Relaxed structures: LaZrPd6

A uniaxial stress strained LaZrPd6 along [100]. Positive strain is tensile. The atoms and the rest of the lattice relaxed, so that the only stress is the imposed one.

LaZrPd6 (P4/mmm), relaxed in PBEsol (VASP):
{"group": "P4/mmm", "cell": {"a": 4.055, "c": 8.137}, "sites": [["La", "1a", 0, 0, 0], ["Pd", "1c", 0.5, 0.5, 0], ["Pd", "1d", 0.5, 0.5, 0.5], ["Pd", "4i", 0, 0.5, 0.2648], ["Zr", "1b", 0, 0, 0.5]]}

LaZrPd6 (P4/mmm), relaxed in r2SCAN-L (VASP):
{"group": "P4/mmm", "cell": {"a": 4.121, "c": 8.27}, "sites": [["La", "1a", 0, 0, 0], ["Pd", "1c", 0.5, 0.5, 0], ["Pd", "1d", 0.5, 0.5, 0.5], ["Pd", "4i", 0, 0.5, 0.2665], ["Zr", "1b", 0, 0, 0.5]]}

LaZrPd6 (P4/mmm), -0.75% uniaxial strain along [100], relaxed in r2SCAN (VASP):
{"group": "Pmmm", "cell": {"a": 4.066, "b": 4.107, "c": 8.246}, "sites": [["La", "1a", 0, 0, 0], ["Pd", "1f", 0.5, 0.5, 0], ["Pd", "1h", 0.5, 0.5, 0.5], ["Pd", "2r", 0, 0.5, 0.2659], ["Pd", "2s", 0.5, 0, 0.2666], ["Zr", "1c", 0, 0, 0.5]]}

LaZrPd6 (P4/mmm), -0.75% uniaxial strain along [100], relaxed in PBEsol (VASP):
{"group": "Pmmm", "cell": {"a": 4.024, "b": 4.065, "c": 8.157}, "sites": [["La", "1a", 0, 0, 0], ["Pd", "1f", 0.5, 0.5, 0], ["Pd", "1h", 0.5, 0.5, 0.5], ["Pd", "2r", 0, 0.5, 0.2644], ["Pd", "2s", 0.5, 0, 0.265], ["Zr", "1c", 0, 0, 0.5]]}

LaZrPd6 (P4/mmm), -0.75% uniaxial strain along [100], relaxed in r2SCAN-L (VASP):
{"group": "Pmmm", "cell": {"a": 4.09, "b": 4.131, "c": 8.29}, "sites": [["La", "1a", 0, 0, 0], ["Pd", "1f", 0.5, 0.5, 0], ["Pd", "1h", 0.5, 0.5, 0.5], ["Pd", "2r", 0, 0.5, 0.266], ["Pd", "2s", 0.5, 0, 0.2667], ["Zr", "1c", 0, 0, 0.5]]}

LaZrPd6 (P4/mmm), +0.75% uniaxial strain along [100], relaxed in r2SCAN (VASP):
{"group": "Pmmm", "cell": {"a": 4.087, "b": 4.128, "c": 8.207}, "sites": [["La", "1a", 0, 0, 0], ["Pd", "1f", 0.5, 0.5, 0], ["Pd", "1h", 0.5, 0.5, 0.5], ["Pd", "2r", 0, 0.5, 0.2661], ["Pd", "2s", 0.5, 0, 0.2668], ["Zr", "1c", 0, 0, 0.5]]}

LaZrPd6 (P4/mmm), +0.75% uniaxial strain along [100], relaxed in PBEsol (VASP):
{"group": "Pmmm", "cell": {"a": 4.045, "b": 4.085, "c": 8.118}, "sites": [["La", "1a", 0, 0, 0], ["Pd", "1f", 0.5, 0.5, 0], ["Pd", "1h", 0.5, 0.5, 0.5], ["Pd", "2r", 0, 0.5, 0.2646], ["Pd", "2s", 0.5, 0, 0.2652], ["Zr", "1c", 0, 0, 0.5]]}

LaZrPd6 (P4/mmm), +0.75% uniaxial strain along [100], relaxed in r2SCAN-L (VASP):
{"group": "Pmmm", "cell": {"a": 4.112, "b": 4.152, "c": 8.25}, "sites": [["La", "1a", 0, 0, 0], ["Pd", "1f", 0.5, 0.5, 0], ["Pd", "1h", 0.5, 0.5, 0.5], ["Pd", "2r", 0, 0.5, 0.2662], ["Pd", "2s", 0.5, 0, 0.2669], ["Zr", "1c", 0, 0, 0.5]]}

LaZrPd6 (P4/mmm), +1.5% uniaxial strain along [100], relaxed in r2SCAN (VASP):
{"group": "Pmmm", "cell": {"a": 4.078, "b": 4.159, "c": 8.188}, "sites": [["La", "1a", 0, 0, 0], ["Pd", "1f", 0.5, 0.5, 0], ["Pd", "1h", 0.5, 0.5, 0.5], ["Pd", "2r", 0, 0.5, 0.2659], ["Pd", "2s", 0.5, 0, 0.2672], ["Zr", "1c", 0, 0, 0.5]]}

LaZrPd6 (P4/mmm), +1.5% uniaxial strain along [100], relaxed in PBEsol (VASP):
{"group": "Pmmm", "cell": {"a": 4.036, "b": 4.116, "c": 8.099}, "sites": [["La", "1a", 0, 0, 0], ["Pd", "1f", 0.5, 0.5, 0], ["Pd", "1h", 0.5, 0.5, 0.5], ["Pd", "2r", 0, 0.5, 0.2644], ["Pd", "2s", 0.5, 0, 0.2655], ["Zr", "1c", 0, 0, 0.5]]}

LaZrPd6 (P4/mmm), +1.5% uniaxial strain along [100], relaxed in r2SCAN-L (VASP):
{"group": "Pmmm", "cell": {"a": 4.102, "b": 4.183, "c": 8.232}, "sites": [["La", "1a", 0, 0, 0], ["Pd", "1f", 0.5, 0.5, 0], ["Pd", "1h", 0.5, 0.5, 0.5], ["Pd", "2r", 0, 0.5, 0.266], ["Pd", "2s", 0.5, 0, 0.2673], ["Zr", "1c", 0, 0, 0.5]]}

LaZrPd6 (P4/mmm), +1.5% uniaxial strain along [100], other dimensions held, relaxed in r2SCAN (VASP):
{"group": "Pmmm", "cell": {"a": 4.097, "b": 4.159, "c": 8.226}, "sites": [["La", "1a", 0, 0, 0], ["Pd", "1f", 0.5, 0.5, 0], ["Pd", "1h", 0.5, 0.5, 0.5], ["Pd", "2r", 0, 0.5, 0.2665], ["Pd", "2s", 0.5, 0, 0.2675], ["Zr", "1c", 0, 0, 0.5]]}

LaZrPd6 (P4/mmm), +1.5% uniaxial strain along [100], other dimensions held, relaxed in PBEsol (VASP):
{"group": "Pmmm", "cell": {"a": 4.055, "b": 4.116, "c": 8.137}, "sites": [["La", "1a", 0, 0, 0], ["Pd", "1f", 0.5, 0.5, 0], ["Pd", "1h", 0.5, 0.5, 0.5], ["Pd", "2r", 0, 0.5, 0.2649], ["Pd", "2s", 0.5, 0, 0.2659], ["Zr", "1c", 0, 0, 0.5]]}

LaZrPd6 (P4/mmm), +1.5% uniaxial strain along [100], other dimensions held, relaxed in r2SCAN-L (VASP):
{"group": "Pmmm", "cell": {"a": 4.121, "b": 4.183, "c": 8.27}, "sites": [["La", "1a", 0, 0, 0], ["Pd", "1f", 0.5, 0.5, 0], ["Pd", "1h", 0.5, 0.5, 0.5], ["Pd", "2r", 0, 0.5, 0.2666], ["Pd", "2s", 0.5, 0, 0.2677], ["Zr", "1c", 0, 0, 0.5]]}
